Relaxed surfaces of LaNi2SbAs (P4/nmm)

Miller indices refer to the conventional cell with roughly a = 4.4 Å, c = 9.7 Å. A slab's termination, or an adsorbate's site, needn't be the most stable one. Unless it was free, the lattice is the bulk crystal's, which may come from another functional.

A (100) slab (4 As, 4 La, 8 Ni and 4 Sb atoms), relaxed in RPBE:
20
Lattice="4.4495 0 0 0 9.8429 0 0 0 22.3142" pbc="T T F"
Sb 1.112 1.382 7.547
As 3.337 5.052 7.628
Ni 1.112 4.029 7.954
La 1.112 7.248 8.047
Ni 3.337 0.237 8.203
Ni 1.112 9.826 9.725
La 3.337 2.624 9.864
Ni 3.337 5.943 9.975
As 1.112 4.965 10.128
Sb 3.337 8.565 10.252
Sb 1.112 1.278 12.063
As 3.337 4.878 12.186
Ni 1.112 3.9 12.339
La 1.112 7.219 12.45
Ni 3.337 0.017 12.589
Ni 1.112 9.606 14.112
La 3.337 2.595 14.267
Ni 3.337 5.814 14.36
As 1.112 4.791 14.686
Sb 3.337 8.461 14.768

A (100) slab with H added as an adsorbate (8 As, 1 H, 8 La, 16 Ni and 8 Sb atoms), relaxed in RPBE with the first 20 atoms held:
41
Lattice="8.899 0 0 0 9.8429 0 0 0 22.3142" pbc="T T F"
Sb 1.112 1.382 6.297
Sb 5.562 1.382 6.297
As 3.337 5.052 6.378
As 7.787 5.052 6.378
Ni 1.112 4.029 6.704
Ni 5.562 4.029 6.704
La 1.112 7.248 6.797
La 5.562 7.248 6.797
Ni 3.337 0.237 6.953
Ni 7.787 0.237 6.953
Ni 1.112 9.826 8.475
Ni 5.562 9.826 8.475
La 3.337 2.624 8.614
La 7.787 2.624 8.614
Ni 3.337 5.943 8.725
Ni 7.787 5.943 8.725
As 1.112 4.965 8.878
As 5.562 4.965 8.878
Sb 3.337 8.565 9.002
Sb 7.787 8.565 9.002
Sb 1.112 1.297 10.832
Sb 5.562 1.252 10.784
As 3.336 4.876 10.95
As 7.788 4.876 10.95
Ni 1.112 3.911 11.088
Ni 5.562 3.899 11.083
La 1.112 7.235 11.199
La 5.562 7.264 11.196
Ni 3.333 0.013 11.304
Ni 7.791 0.013 11.304
Ni 1.112 9.58 12.846
Ni 5.562 0.05 13.059
La 3.462 2.542 13.083
La 7.662 2.542 13.082
Ni 3.329 5.842 13.103
Ni 7.795 5.841 13.103
As 1.113 4.797 13.411
As 5.562 4.858 13.403
Sb 3.377 8.49 13.482
Sb 7.747 8.489 13.482
H 5.562 1.439 13.918

A (100) slab with CO added as an adsorbate (8 As, 1 C, 8 La, 16 Ni, 1 O and 8 Sb atoms), relaxed in RPBE with the first 20 atoms held:
42
Lattice="8.899 0 0 0 9.8429 0 0 0 22.3142" pbc="T T F"
Sb 1.112 1.382 6.297
Sb 5.562 1.382 6.297
As 3.337 5.052 6.378
As 7.787 5.052 6.378
Ni 1.112 4.029 6.704
Ni 5.562 4.029 6.704
La 1.112 7.248 6.797
La 5.562 7.248 6.797
Ni 3.337 0.237 6.953
Ni 7.787 0.237 6.953
Ni 1.112 9.826 8.475
Ni 5.562 9.826 8.475
La 3.337 2.624 8.614
La 7.787 2.624 8.614
Ni 3.337 5.943 8.725
Ni 7.787 5.943 8.725
As 1.112 4.965 8.878
As 5.562 4.965 8.878
Sb 3.337 8.565 9.002
Sb 7.787 8.565 9.002
Sb 1.112 1.259 10.814
Sb 5.562 1.27 10.825
As 3.338 4.878 10.934
As 7.785 4.878 10.934
Ni 1.112 3.901 11.079
Ni 5.562 3.893 11.084
La 5.562 7.21 11.171
La 1.112 7.262 11.199
Ni 3.32 0.001 11.335
Ni 7.803 0.001 11.335
Ni 5.562 9.568 12.841
La 3.289 2.597 13.047
La 7.835 2.597 13.047
Ni 3.341 5.822 13.096
Ni 7.783 5.822 13.096
Ni 1.112 0.066 13.191
As 1.112 4.838 13.398
As 5.562 4.796 13.421
Sb 3.336 8.425 13.474
Sb 7.787 8.425 13.474
C 1.112 0.998 14.677
O 1.112 1.424 15.778

A (100) slab (8 As, 8 La, 16 Ni and 8 Sb atoms), relaxed in RPBE with the first 20 atoms held:
40
Lattice="8.899 0 0 0 9.8429 0 0 0 22.3142" pbc="T T F"
Sb 1.112 1.382 6.297
Sb 5.562 1.382 6.297
As 3.337 5.052 6.378
As 7.787 5.052 6.378
Ni 1.112 4.029 6.704
Ni 5.562 4.029 6.704
La 1.112 7.248 6.797
La 5.562 7.248 6.797
Ni 3.337 0.237 6.953
Ni 7.787 0.237 6.953
Ni 1.112 9.826 8.475
Ni 5.562 9.826 8.475
La 3.337 2.624 8.614
La 7.787 2.624 8.614
Ni 3.337 5.943 8.725
Ni 7.787 5.943 8.725
As 1.112 4.965 8.878
As 5.562 4.965 8.878
Sb 3.337 8.565 9.002
Sb 7.787 8.565 9.002
Sb 1.112 1.273 10.81
Sb 5.562 1.275 10.809
As 3.337 4.887 10.943
As 7.786 4.887 10.943
Ni 1.112 3.899 11.094
Ni 5.562 3.899 11.097
La 1.112 7.221 11.21
La 5.562 7.22 11.204
Ni 3.339 0.018 11.336
Ni 7.785 0.018 11.336
Ni 1.112 9.597 12.859
Ni 5.562 9.612 12.867
La 3.337 2.591 13.019
La 7.787 2.591 13.019
Ni 3.336 5.813 13.121
Ni 7.788 5.813 13.121
As 1.112 4.789 13.445
As 5.562 4.79 13.444
Sb 3.338 8.471 13.522
Sb 7.786 8.471 13.522

A (100) slab (6 As, 6 La, 12 Ni and 6 Sb atoms), relaxed in r2SCAN:
30
Lattice="4.3927 0 0 0 9.6915 0 0 0 26.6217" pbc="T T F"
As 1.098 4.677 7.637
Sb 3.295 8.273 7.59
Ni 3.295 5.661 7.95
La 3.295 2.486 7.991
Ni 1.098 9.379 8.223
Ni 3.295 9.661 9.727
La 1.098 7.06 9.883
Ni 1.098 3.807 9.97
As 3.295 4.74 10.061
Sb 1.098 1.219 10.183
Sb 3.295 8.398 12.043
As 1.098 4.819 12.179
Ni 3.295 5.799 12.211
La 3.295 2.488 12.313
Ni 1.098 9.664 12.438
Ni 3.295 0.028 14.184
La 1.098 7.203 14.309
Ni 1.098 3.893 14.411
As 3.295 4.872 14.443
Sb 1.098 1.293 14.578
Sb 3.295 8.473 16.438
As 1.098 4.952 16.561
La 3.295 2.631 16.739
Ni 3.295 5.885 16.651
Ni 1.098 0.031 16.895
Ni 3.295 0.312 18.398
La 1.098 7.205 18.631
Ni 1.098 4.031 18.672
Sb 1.098 1.419 19.031
As 3.295 5.014 18.984

A (101) slab (6 As, 6 La, 12 Ni and 6 Sb atoms), relaxed in r2SCAN:
30
Lattice="4.3927 0 0 0 10.6405 0 0 0 27.558" pbc="T T F"
La 1.098 1.917 8.116
As 3.295 3.979 8.588
Sb 3.295 10.453 9.162
Ni 1.098 4.662 9.263
Ni 1.098 9.387 9.508
Sb 1.098 7.027 10.064
Ni 3.295 2.208 10.367
Ni 3.295 8.306 10.742
As 1.098 3.018 10.884
La 3.295 5.162 11.702
La 1.098 0.022 11.863
Ni 1.098 7.505 12.531
As 3.295 2.169 12.775
Ni 1.098 3.063 13.249
Sb 3.295 8.527 13.334
Sb 1.098 5.501 14.224
Ni 3.295 0.324 14.309
As 1.098 1.218 14.783
Ni 3.295 6.522 15.027
La 3.295 3.365 15.695
La 1.098 8.865 15.856
As 3.295 0.369 16.674
Ni 1.098 5.722 16.816
Ni 1.098 1.179 17.191
Sb 3.295 7 17.494
Ni 3.295 4.641 18.05
Ni 3.295 9.365 18.295
Sb 1.098 3.575 18.396
As 1.098 10.048 18.97
La 3.295 1.47 19.442

A (112) slab (8 As, 8 La, 16 Ni and 8 Sb atoms), relaxed in r2SCAN:
40
Lattice="6.2122 0 0 0 11.5116 0 0 0 25.0469" pbc="T T F"
Sb 0 10.108 7.915
As 1.643 2.309 8.365
As 4.569 2.309 8.365
Ni 0 3.838 8.389
La 3.106 5.138 8.712
La 3.106 11.131 8.689
Ni 1.241 8.237 9.008
Ni 4.972 8.237 9.008
Ni 0 0.816 9.336
Sb 0 6.113 9.261
Ni 3.106 2.377 10.3
Sb 3.106 8.433 10.588
As 1.567 0.748 11.155
As 4.645 0.748 11.155
La 0 3.474 11.198
Ni 1.637 6.469 11.194
Ni 4.575 6.469 11.194
La 0 9.525 11.323
Sb 3.106 4.501 11.866
Ni 3.106 10.584 12.002
Ni 0 0.706 13.045
Sb 0 6.789 13.18
La 3.106 1.764 13.724
La 3.106 7.816 13.848
Ni 1.469 4.821 13.853
Ni 4.743 4.821 13.853
As 1.539 10.542 13.892
As 4.673 10.542 13.892
Sb 0 2.857 14.459
Ni 0 8.913 14.747
Ni 3.106 10.474 15.711
Sb 3.106 5.177 15.786
Ni 1.866 3.053 16.039
Ni 4.347 3.053 16.039
La 0 6.152 16.335
La 0 0.159 16.358
Ni 3.106 7.452 16.658
As 1.463 8.98 16.682
As 4.749 8.98 16.682
Sb 3.106 1.182 17.132

A (102) slab (8 As, 8 La, 16 Ni and 8 Sb atoms), relaxed in r2SCAN:
40
Lattice="4.3927 0 0 0 13.0808 0 0 0 28.3414" pbc="T T F"
Ni 3.295 0.773 8.172
As 1.098 1.466 8.342
La 1.098 11.403 8.726
Ni 1.098 7.91 9.113
Sb 3.295 9.052 9.127
Sb 1.098 5.462 9.371
Ni 3.295 6.596 9.896
La 3.295 3.122 10.074
As 3.295 13 10.257
Ni 1.098 0.674 10.73
Ni 3.295 10.791 11.119
La 1.098 8.372 11.734
As 1.098 11.551 11.792
Ni 1.098 4.87 11.88
Sb 3.295 5.963 12.449
Sb 1.098 2.474 12.561
Ni 3.295 3.583 13.26
La 3.295 0.144 13.375
As 3.295 10.05 13.393
Ni 1.098 10.768 14.069
Ni 3.295 7.823 14.272
As 1.098 8.541 14.949
La 1.098 5.366 14.967
Ni 1.098 1.928 15.082
Sb 3.295 3.036 15.781
Sb 1.098 12.628 15.892
Ni 3.295 0.64 16.462
As 3.295 7.04 16.549
La 3.295 10.219 16.608
Ni 1.098 7.8 17.222
Ni 3.295 4.836 17.611
As 1.098 5.591 18.084
La 1.098 2.388 18.267
Ni 1.098 11.995 18.445
Sb 3.295 0.048 18.97
Sb 1.098 9.539 19.214
Ni 3.295 10.681 19.228
La 3.295 7.188 19.615
As 3.295 4.044 20
Ni 1.098 4.737 20.17

A (103) slab (8 As, 8 La, 16 Ni and 8 Sb atoms), relaxed in r2SCAN:
40
Lattice="4.3927 0 0 0 16.358 0 0 0 24.7487" pbc="T T F"
As 3.295 2.153 7.871
Sb 1.098 7.486 8.107
Ni 1.098 9.938 8.458
Ni 3.295 16.233 8.485
La 3.295 5.12 8.568
Sb 3.295 11.096 8.628
Ni 1.098 2.51 8.723
La 1.098 13.464 8.749
Ni 3.295 8.51 8.938
As 1.098 0.191 9.063
As 3.295 14.836 10.443
Ni 1.098 6.495 10.501
Sb 1.098 4.002 10.75
Ni 3.295 12.479 10.912
La 3.295 1.567 11.083
La 1.098 9.939 11.077
Ni 1.098 15.41 11.232
Sb 3.295 7.437 11.349
Ni 3.295 4.943 11.637
As 1.098 13.047 11.778
As 3.295 11.256 12.97
Ni 1.098 3.002 13.112
Sb 1.098 0.508 13.399
Ni 3.295 8.893 13.517
La 1.098 6.378 13.665
La 3.295 14.364 13.672
Ni 1.098 11.824 13.836
Sb 3.295 3.943 13.998
Ni 3.295 1.45 14.248
As 1.098 9.467 14.306
As 3.295 7.754 15.686
Ni 1.098 15.793 15.811
Ni 3.295 5.435 16.026
La 3.295 10.839 16
Sb 1.098 13.207 16.121
La 1.098 2.825 16.181
Ni 1.098 8.07 16.264
Ni 3.295 14.365 16.29
Sb 3.295 0.459 16.642
As 1.098 5.792 16.878

A (201) slab (10 As, 10 La, 20 Ni and 10 Sb atoms), relaxed in r2SCAN with the first 22 atoms held:
50
Lattice="4.3927 0 0 0 19.8746 0 0 0 27.3758" pbc="T T F"
Ni 1.098 8.724 11.546
Ni 3.295 18.661 11.546
Sb 3.295 9.978 11.83
La 1.098 1.249 12.104
Ni 3.295 12.498 12.401
As 3.295 3.512 12.617
As 1.098 13.45 12.617
Ni 1.098 4.464 12.833
La 3.295 15.713 13.13
Sb 1.098 6.984 13.404
Ni 3.295 8.238 13.688
Ni 1.098 18.176 13.688
Sb 3.295 19.43 13.972
La 1.098 10.701 14.246
Ni 3.295 2.075 14.543
As 1.098 3.027 14.759
As 3.295 12.964 14.759
Ni 1.098 13.916 14.975
La 3.295 5.29 15.272
Sb 1.098 16.436 15.546
Ni 1.098 7.753 15.83
Ni 3.295 17.69 15.83
La 1.098 2.436 8.068
As 3.295 4.562 8.152
Ni 1.098 5.418 8.689
Sb 1.098 7.994 8.98
Sb 3.295 0.533 9.511
Ni 3.295 8.935 9.657
La 1.098 11.68 10.094
Ni 1.098 19.411 10.061
Ni 3.295 3.117 10.222
As 3.295 13.893 10.299
As 1.098 4.026 10.54
Ni 1.098 14.772 10.773
La 3.295 6.276 10.933
Sb 1.098 17.278 11.254
Sb 3.295 9.136 16.121
La 1.098 0.264 16.443
Ni 3.295 11.642 16.603
As 3.295 2.513 16.836
As 1.098 12.521 17.077
Ni 1.098 3.422 17.153
Ni 3.295 7.003 17.315
La 3.295 14.734 17.281
Ni 1.098 17.479 17.719
Sb 1.098 6.006 17.865
Sb 3.295 18.42 18.396
Ni 3.295 1.122 18.687
As 1.098 1.977 19.224
La 3.295 4.103 19.308
